Relaxed point defects in SbNb3 (Pm-3n)

Each is one defect in a periodic cell, named by the atoms that it adds and removes. Nearby atoms may have rearranged, and its site needn't be the most stable one. Unless it was free, the lattice is the bulk crystal's, which may come from another functional.

One Nb vacancy (Nb47Sb16), relaxed in PBEsol:
63
Lattice="10.4744 0 0 0 10.4744 0 0 0 10.4744" pbc="T T T"
Sb 0.02 0 0.026
Sb 5.244 0 0.004
Nb 7.857 1.306 0.002
Nb 2.624 3.925 0.004
Nb 7.86 3.926 0.004
Sb 5.239 5.237 0.001
Nb 2.624 6.549 0.004
Nb 7.86 6.548 0.004
Nb 7.857 9.169 0.002
Nb 5.236 2.617 1.313
Nb 10.451 2.634 1.306
Nb 10.451 7.84 1.306
Nb 5.236 7.858 1.313
Nb 3.889 0 2.619
Nb 6.546 0 2.619
Nb 9.204 0 2.619
Sb 2.599 2.592 2.619
Sb 7.849 2.615 2.619
Nb 1.315 5.237 2.619
Nb 3.916 5.237 2.619
Nb 6.541 5.237 2.619
Nb 9.165 5.237 2.619
Sb 2.599 7.882 2.619
Sb 7.849 7.86 2.619
Nb 5.236 2.617 3.924
Nb 10.451 2.634 3.931
Nb 10.451 7.84 3.931
Nb 5.236 7.858 3.924
Sb 0.02 0 5.211
Sb 5.244 0 5.233
Nb 7.857 1.306 5.235
Nb 2.624 3.925 5.233
Nb 7.86 3.926 5.233
Sb 0.003 5.237 5.24
Sb 5.239 5.237 5.236
Nb 2.624 6.549 5.233
Nb 7.86 6.548 5.233
Nb 7.857 9.169 5.235
Nb 2.642 1.312 5.253
Nb 2.642 9.162 5.253
Nb 5.233 2.614 6.545
Nb 10.469 2.614 6.544
Nb 5.233 7.86 6.545
Nb 10.469 7.86 6.544
Nb 1.303 0 7.856
Nb 3.928 0 7.856
Nb 6.552 0 7.856
Nb 9.177 0 7.856
Sb 2.616 2.621 7.856
Sb 7.854 2.617 7.856
Nb 1.309 5.237 7.856
Nb 3.931 5.237 7.856
Nb 6.546 5.237 7.856
Nb 9.162 5.237 7.856
Sb 2.616 7.853 7.856
Sb 7.854 7.857 7.856
Nb 5.233 2.614 9.167
Nb 10.469 2.614 9.168
Nb 5.233 7.86 9.167
Nb 10.469 7.86 9.168
Nb 2.642 1.312 10.459
Sb 0.003 5.237 10.472
Nb 2.642 9.162 10.459

One Sb vacancy (Nb48Sb15), relaxed in PBEsol:
63
Lattice="10.4744 0 0 0 10.4744 0 0 0 10.4744" pbc="T T T"
Sb 5.246 0 0.008
Nb 2.61 3.923 0.01
Nb 7.867 3.922 0.003
Sb 5.236 5.237 0.011
Nb 2.61 6.552 0.01
Nb 7.867 6.552 0.003
Nb 0.026 0 0.06
Nb 0 2.623 1.293
Nb 5.229 2.618 1.318
Nb 0 7.852 1.293
Nb 5.229 7.856 1.318
Nb 3.861 0 2.606
Nb 6.54 0 2.605
Nb 9.252 0 2.551
Sb 2.599 2.597 2.636
Sb 7.852 2.612 2.613
Nb 1.313 5.237 2.641
Nb 3.914 5.237 2.63
Nb 6.55 5.237 2.623
Nb 9.174 5.237 2.633
Sb 2.599 7.878 2.636
Sb 7.852 7.862 2.613
Nb 5.242 2.62 3.924
Nb 10.446 2.63 3.935
Nb 10.446 7.844 3.935
Nb 5.242 7.854 3.924
Sb 0.04 0 5.188
Sb 5.252 0 5.23
Nb 7.864 1.304 5.233
Nb 2.627 3.922 5.245
Nb 7.864 3.919 5.23
Sb 0.006 5.237 5.248
Sb 5.244 5.237 5.245
Nb 2.627 6.553 5.245
Nb 7.864 6.556 5.23
Nb 7.864 9.17 5.233
Nb 2.659 1.305 5.27
Nb 2.659 9.169 5.27
Nb 0.001 2.592 6.553
Nb 5.234 2.61 6.555
Nb 0.001 7.882 6.553
Nb 5.234 7.864 6.555
Nb 9.187 0 7.839
Nb 1.311 5.237 7.847
Nb 9.171 5.237 7.848
Nb 1.267 0 7.92
Nb 3.925 0 7.862
Nb 6.558 0 7.87
Sb 2.615 2.621 7.868
Sb 7.853 2.621 7.85
Nb 3.926 5.237 7.863
Nb 6.555 5.237 7.867
Sb 2.615 7.854 7.868
Sb 7.853 7.853 7.85
Nb 5.236 2.624 9.174
Nb 10.456 2.601 9.198
Nb 5.236 7.85 9.174
Nb 10.456 7.874 9.198
Nb 2.626 1.294 10.464
Nb 7.881 1.284 10.47
Sb -0.001 5.237 10.472
Nb 2.626 9.181 10.464
Nb 7.881 9.19 10.47
